Triclinic Co3RhAs4P4 from first principles

This crystal was derived from RhAsP (P21/c; itself a constructed crystal) by replacing 75% of the Rh by Co in an ordered pattern.

Method
Structure relaxed by HSE06 in the program VASP. Also run on that structure: the hybrid r2SCAN0 (VASP). Relaxed separately: r2SCAN (VASP).

Computing times, on virtual CPUs of a shared AMD EPYC server
Method | k-points | One run
HSE06 (VASP) | 2×2×2 | 6.4 min on 8 CPUs
r2SCAN (VASP) | 5×4×5 | 4 min on 6 CPUs
r2SCAN0 (VASP) | 3×2×3 | 11 min on 12 CPUs
One run is the wall time to compute the 12-atom cell from scratch, at fixed geometry with those k-points, plus any analysis of its bands, orbitals and charges, which differs between methods. Semilocal runs correct the energies, forces and stresses of HSE06 (VASP) for a coarse k-mesh, and a single run's time leaves them out.

The r2SCAN0 k-mesh misses a band edge, which was reached by a step of 0.43 eV along the r2SCAN bands. The properties listed below are for a state with no moment on Co. The formation energy's elemental references include orthorhombic P. Optical values are for the mean permittivity over polarisations, from direct transitions, broadened by 0.1 eV or more, and lack excitons, local fields and phonons. They have a k-mesh of their own (8×6×8), which can leave them a few per cent off. For r2SCAN0 they come from the transitions of r2SCAN, all moved by the difference between the direct gaps, which can jump by a few tenths of an eV where that gap changes its k-point or its bands. For HSE06 they come from its own bands, often on a coarser mesh. The onset of absorption is not the band gap. In tests on known crystals, it was typically 23% too low in PBEsol and 8% too low in r2SCAN, but 9% too high with the hybrid HSE06. In tests on transparent crystals, the index at 589 nm was typically 11% too high in PBEsol and 6% too high in r2SCAN, and 3 or 4% off with the hybrid HSE06. r2SCAN0 is a global hybrid on r2SCAN. r2SCAN0 typically makes a semiconductor's gap 0.7 eV too wide. The HSE06 k-mesh is coarse, which can put its gap about 0.1 eV off.

Structure
The crystal is triclinic (P1). Its primitive cell in POSCAR format:
Co3RhAs4P4
1.0
5.7446 0.0038 -0.1308
0.0037 5.73 0.0005
-2.3515 -0.0011 5.2724
P As Rh Co
4 4 1 3
Direct
0.1496 0.1357 0.8144
0.8346 0.8638 0.1695
0.8456 0.6322 0.6728
0.1524 0.3766 0.3284
0.344 0.6187 0.1381
0.6576 0.3728 0.8585
0.6707 0.1299 0.3649
0.3473 0.87 0.6526
0.2199 0.0086 0.2133
0.7807 0.99 0.7877
0.7806 0.5094 0.2882
0.2171 0.4924 0.7115

Stability
Its HSE06 energy of mixing from RhAsP and CoAsP in the P21/c structure is +16 meV/atom.

Properties
Property | HSE06 | r2SCAN | r2SCAN0
Band gap (eV) | 0.70 | 0.43 | 1.45
Formation energy (eV/atom) | −0.487 | −0.477 | n/a
Volume per atom (Å³) | 14.32 | 14.67 | n/a
Onset of strong absorption (10 per μm), in eV | 1.54 | 1.13 | 2.53
Reflectance at 589 nm (%) | 44.4 | 48.4 | 40.9
Refractive index at 589 nm | 4.68 | 5.05 | 4.55

In HSE06 the gap is direct; the conduction edge is mainly Co d.